Relaxed structures from a DFT study of the reaction B(C2H5)3(g) → B(C2H5)2* + C2H5* (dissociative adsorption; B(C2H5)2 goes to the N atom and C2H5 to the Ga atom) at two top atoms that surface each other across a trough (bare Ga and bare N) on clean GaN(10-10)

They can include metastable forms and reference structures, such as a clean host or a free molecule. Learned potentials proposed many of the starting structures, and made any amorphous part.

A slab (BC6Ga48H31N48), relaxed in r2SCAN+rVV10 with the first 48 atoms held:
134
Lattice="12.7076 0 0 0 10.3482 0 0 0 25" pbc="T T F"
H 0 4.658 6
H 3.177 4.658 6
H 6.354 4.658 6
H 9.531 4.658 6
H 0 9.832 6
H 3.177 9.832 6
H 6.354 9.832 6
H 9.531 9.832 6
H 0 2.281 6.529
H 3.177 2.281 6.529
H 6.354 2.281 6.529
H 9.531 2.281 6.529
H 0 7.455 6.529
H 3.177 7.455 6.529
H 6.354 7.455 6.529
H 9.531 7.455 6.529
Ga 0 0 7.483
Ga 3.177 0 7.483
Ga 6.354 0 7.483
Ga 9.531 0 7.483
N 0 1.949 7.483
N 3.177 1.949 7.483
N 6.354 1.949 7.483
N 9.531 1.949 7.483
Ga 0 5.174 7.483
Ga 3.177 5.174 7.483
Ga 6.354 5.174 7.483
Ga 9.531 5.174 7.483
N 0 7.123 7.483
N 3.177 7.123 7.483
N 6.354 7.123 7.483
N 9.531 7.123 7.483
Ga 1.589 2.587 8.4
Ga 4.765 2.587 8.4
Ga 7.942 2.587 8.4
Ga 11.119 2.587 8.4
N 1.589 4.536 8.4
N 4.765 4.536 8.4
N 7.942 4.536 8.4
N 11.119 4.536 8.4
Ga 1.589 7.761 8.4
Ga 4.765 7.761 8.4
Ga 7.942 7.761 8.4
Ga 11.119 7.761 8.4
N 1.589 9.71 8.4
N 4.765 9.71 8.4
N 7.942 9.71 8.4
N 11.119 9.71 8.4
N 1.589 1.922 10.217
N 4.766 1.926 10.214
N 7.933 1.921 10.224
N 11.115 1.925 10.223
Ga 1.589 5.135 10.244
Ga 4.766 5.132 10.243
Ga 7.941 5.131 10.246
Ga 11.118 5.129 10.246
N 1.594 7.102 10.223
N 4.766 7.097 10.216
N 7.939 7.1 10.223
N 11.122 7.095 10.219
Ga 4.765 10.316 10.238
Ga 11.123 10.31 10.24
Ga 1.597 10.307 10.251
Ga 7.936 10.306 10.251
Ga 0.001 2.586 11.105
Ga 3.182 2.593 11.103
Ga 6.344 2.588 11.123
Ga 9.521 2.583 11.114
Ga 0.002 7.76 11.104
Ga 3.186 7.753 11.114
Ga 6.346 7.754 11.111
Ga 9.534 7.759 11.101
N 9.535 9.694 11.149
N 0.001 4.522 11.162
N 3.177 4.53 11.159
N 6.352 4.523 11.161
N 9.529 4.518 11.161
N 0.003 9.695 11.157
N 3.198 9.691 11.185
N 6.332 9.694 11.181
N -0.001 1.906 12.996
N 3.178 1.908 12.956
N 6.333 1.91 12.999
N 9.519 1.904 13.006
N 0.005 7.074 12.996
N 3.191 7.096 13.001
N 6.341 7.08 12.991
N 9.543 7.063 12.986
Ga 0.001 5.126 13.087
Ga 3.186 5.133 13.082
Ga 6.345 5.119 13.083
Ga 9.528 5.116 13.085
Ga 0.001 10.309 13.076
Ga 3.176 10.319 13.079
Ga 6.365 10.319 13.078
Ga 9.542 10.305 13.066
Ga 1.597 2.721 13.627
Ga 11.115 2.719 13.638
Ga 1.59 7.899 13.628
Ga 7.95 7.87 13.606
Ga 11.122 7.894 13.63
Ga 4.743 2.707 13.72
Ga 7.923 2.711 13.678
Ga 4.772 7.855 13.731
N 7.954 9.657 13.821
N 1.595 4.514 13.886
N 4.763 4.52 13.898
N 7.937 4.513 13.892
N 11.12 4.51 13.892
N 1.59 9.692 13.874
N 11.123 9.686 13.883
N 4.781 9.712 14.031
H 2.942 1.092 15.447
H 7.507 1.125 15.37
H 4.836 6.917 15.409
H 4.519 1.918 15.495
B 4.723 10.015 15.687
C 3.919 1.07 15.948
H 2.888 8.681 15.91
H 6.847 9.274 16.121
C 7.025 1.038 16.356
C 4.576 7.409 16.389
C 3.886 8.771 16.362
C 6.192 10.1 16.42
H 6.439 1.943 16.544
H 3.963 6.618 16.828
H 5.536 7.445 16.908
H 7.848 1.032 17.076
C 3.719 1.48 17.405
H 3.693 9.018 17.412
H 3.289 2.48 17.501
H 5.984 9.918 17.484
H 3.033 0.782 17.889
H 4.655 1.46 17.964

A slab (BC6Ga48H31N48), relaxed in r2SCAN+rVV10 with the first 48 atoms held:
134
Lattice="12.7076 0 0 0 10.3482 0 0 0 25" pbc="T T F"
H 0 4.658 6
H 3.177 4.658 6
H 6.354 4.658 6
H 9.531 4.658 6
H 0 9.832 6
H 3.177 9.832 6
H 6.354 9.832 6
H 9.531 9.832 6
H 0 2.281 6.529
H 3.177 2.281 6.529
H 6.354 2.281 6.529
H 9.531 2.281 6.529
H 0 7.455 6.529
H 3.177 7.455 6.529
H 6.354 7.455 6.529
H 9.531 7.455 6.529
Ga 0 0 7.483
Ga 3.177 0 7.483
Ga 6.354 0 7.483
Ga 9.531 0 7.483
N 0 1.949 7.483
N 3.177 1.949 7.483
N 6.354 1.949 7.483
N 9.531 1.949 7.483
Ga 0 5.174 7.483
Ga 3.177 5.174 7.483
Ga 6.354 5.174 7.483
Ga 9.531 5.174 7.483
N 0 7.123 7.483
N 3.177 7.123 7.483
N 6.354 7.123 7.483
N 9.531 7.123 7.483
Ga 1.589 2.587 8.4
Ga 4.765 2.587 8.4
Ga 7.942 2.587 8.4
Ga 11.119 2.587 8.4
N 1.589 4.536 8.4
N 4.765 4.536 8.4
N 7.942 4.536 8.4
N 11.119 4.536 8.4
Ga 1.589 7.761 8.4
Ga 4.765 7.761 8.4
Ga 7.942 7.761 8.4
Ga 11.119 7.761 8.4
N 1.589 9.71 8.4
N 4.765 9.71 8.4
N 7.942 9.71 8.4
N 11.119 9.71 8.4
N 1.59 1.922 10.217
N 4.766 1.926 10.213
N 7.933 1.921 10.224
N 11.116 1.925 10.223
Ga 1.589 5.135 10.245
Ga 4.766 5.132 10.243
Ga 7.941 5.131 10.246
Ga 11.119 5.129 10.246
N 1.594 7.101 10.223
N 4.766 7.096 10.216
N 7.939 7.1 10.222
N 11.122 7.095 10.218
Ga 4.764 10.316 10.238
Ga 11.122 10.31 10.24
Ga 1.597 10.307 10.251
Ga 7.935 10.306 10.251
Ga 0.001 2.586 11.105
Ga 3.182 2.593 11.104
Ga 6.344 2.587 11.123
Ga 9.521 2.583 11.113
Ga 0.002 7.759 11.105
Ga 3.186 7.752 11.115
Ga 6.346 7.754 11.111
Ga 9.534 7.759 11.101
N 9.535 9.695 11.149
N 0.001 4.522 11.162
N 3.177 4.53 11.16
N 6.353 4.523 11.16
N 9.529 4.518 11.161
N 0.003 9.695 11.157
N 3.198 9.691 11.185
N 6.331 9.694 11.181
N -0.001 1.906 12.996
N 3.179 1.908 12.956
N 6.333 1.909 12.998
N 9.519 1.904 13.005
N 0.004 7.074 12.997
N 3.191 7.095 13.002
N 6.341 7.079 12.99
N 9.543 7.062 12.986
Ga 0.002 5.125 13.088
Ga 3.186 5.132 13.084
Ga 6.345 5.118 13.082
Ga 9.529 5.116 13.085
Ga -0.001 10.309 13.077
Ga 3.176 10.319 13.078
Ga 6.364 10.318 13.078
Ga 9.541 10.305 13.067
Ga 1.597 2.72 13.627
Ga 11.115 2.718 13.638
Ga 1.59 7.899 13.63
Ga 7.949 7.869 13.606
Ga 11.121 7.894 13.632
Ga 4.743 2.705 13.723
Ga 7.924 2.712 13.675
Ga 4.772 7.855 13.731
N 7.953 9.656 13.82
N 1.595 4.513 13.886
N 4.764 4.519 13.898
N 7.937 4.513 13.891
N 11.12 4.51 13.892
N 1.589 9.692 13.872
N 11.122 9.686 13.886
N 4.78 9.711 14.031
H 2.94 1.091 15.446
H 7.478 1.123 15.363
H 4.901 6.948 15.419
H 4.518 1.918 15.496
B 4.717 10.011 15.689
C 3.916 1.068 15.949
H 2.88 8.678 15.884
H 6.833 9.254 16.126
C 7.024 1.019 16.361
C 4.561 7.406 16.391
C 3.87 8.767 16.353
C 6.184 10.086 16.424
H 6.45 1.924 16.579
H 3.929 6.599 16.77
H 5.487 7.436 16.969
H 7.869 0.995 17.056
C 3.714 1.479 17.405
H 3.656 9.012 17.399
H 3.279 2.476 17.501
H 5.974 9.905 17.489
H 3.031 0.778 17.889
H 4.65 1.463 17.965

A slab (BC6Ga48H31N48), relaxed in r2SCAN+rVV10 with the first 48 atoms held:
134
Lattice="12.7076 0 0 0 10.3482 0 0 0 25" pbc="T T F"
H 0 4.658 6
H 3.177 4.658 6
H 6.354 4.658 6
H 9.531 4.658 6
H 0 9.832 6
H 3.177 9.832 6
H 6.354 9.832 6
H 9.531 9.832 6
H 0 2.281 6.529
H 3.177 2.281 6.529
H 6.354 2.281 6.529
H 9.531 2.281 6.529
H 0 7.455 6.529
H 3.177 7.455 6.529
H 6.354 7.455 6.529
H 9.531 7.455 6.529
Ga 0 0 7.483
Ga 3.177 0 7.483
Ga 6.354 0 7.483
Ga 9.531 0 7.483
N 0 1.949 7.483
N 3.177 1.949 7.483
N 6.354 1.949 7.483
N 9.531 1.949 7.483
Ga 0 5.174 7.483
Ga 3.177 5.174 7.483
Ga 6.354 5.174 7.483
Ga 9.531 5.174 7.483
N 0 7.123 7.483
N 3.177 7.123 7.483
N 6.354 7.123 7.483
N 9.531 7.123 7.483
Ga 1.589 2.587 8.4
Ga 4.765 2.587 8.4
Ga 7.942 2.587 8.4
Ga 11.119 2.587 8.4
N 1.589 4.536 8.4
N 4.765 4.536 8.4
N 7.942 4.536 8.4
N 11.119 4.536 8.4
Ga 1.589 7.761 8.4
Ga 4.765 7.761 8.4
Ga 7.942 7.761 8.4
Ga 11.119 7.761 8.4
N 1.589 9.71 8.4
N 4.765 9.71 8.4
N 7.942 9.71 8.4
N 11.119 9.71 8.4
N 1.596 1.923 10.225
N 4.763 1.924 10.216
N 7.938 1.922 10.219
N 11.119 1.925 10.219
Ga 1.591 5.133 10.247
Ga 4.765 5.131 10.244
Ga 7.942 5.134 10.245
Ga 11.12 5.133 10.245
N 1.595 7.101 10.224
N 4.765 7.096 10.216
N 7.941 7.1 10.221
N 11.121 7.098 10.221
Ga 4.765 10.314 10.238
Ga 11.115 10.31 10.238
Ga 1.595 10.306 10.251
Ga 7.933 10.307 10.25
Ga 0.003 2.589 11.103
Ga 3.187 2.589 11.123
Ga 6.346 2.589 11.11
Ga 9.528 2.588 11.103
Ga 0.004 7.76 11.11
Ga 3.186 7.753 11.118
Ga 6.348 7.75 11.108
Ga 9.532 7.76 11.104
N 12.702 9.695 11.144
N 0.001 4.524 11.161
N 3.179 4.523 11.163
N 6.353 4.524 11.159
N 9.53 4.523 11.161
N 3.198 9.693 11.181
N 6.332 9.69 11.183
N 9.527 9.696 11.154
N 3.194 1.91 13.008
N 6.346 1.905 12.972
N 9.531 1.907 12.992
N 12.704 1.909 12.99
N 0.004 7.076 13.003
N 3.189 7.078 13
N 6.355 7.08 12.986
N 9.533 7.076 12.996
Ga 0.002 5.129 13.088
Ga 3.187 5.12 13.087
Ga 6.349 5.123 13.082
Ga 9.53 5.128 13.086
Ga 3.163 10.318 13.077
Ga 6.35 10.312 13.079
Ga 9.53 10.311 13.071
Ga 12.692 10.311 13.056
Ga 1.592 2.716 13.633
Ga 7.935 2.717 13.626
Ga 11.118 2.728 13.632
Ga 7.945 7.897 13.627
Ga 11.122 7.898 13.634
Ga 4.782 2.703 13.744
Ga 4.778 7.825 13.719
Ga 1.593 7.894 13.65
N 1.569 9.692 13.822
N 1.591 4.508 13.882
N 4.77 4.52 13.904
N 7.94 4.508 13.885
N 11.119 4.517 13.892
N 7.942 9.694 13.868
N 11.114 9.69 13.879
N 4.743 9.68 14.009
H 4.754 1.691 15.45
H 6.431 1.069 15.503
H 2.769 7.735 15.612
H 6.698 8.572 15.68
B 4.799 9.832 15.675
H 5.214 7.608 15.788
H 2.62 0.074 15.908
C 5.449 0.964 15.981
C 5.714 8.555 16.166
C 3.33 9.737 16.383
C 2.67 8.364 16.517
H 1.602 8.435 16.739
H 3.129 7.756 17.301
C 5.548 1.485 17.41
H 5.927 2.509 17.449
H 3.447 10.112 17.407
C 5.927 8.334 17.663
H 4.582 1.468 17.916
H 6.317 7.34 17.893
H 6.232 0.863 17.989
H 6.653 9.058 18.037
H 5.007 8.475 18.23
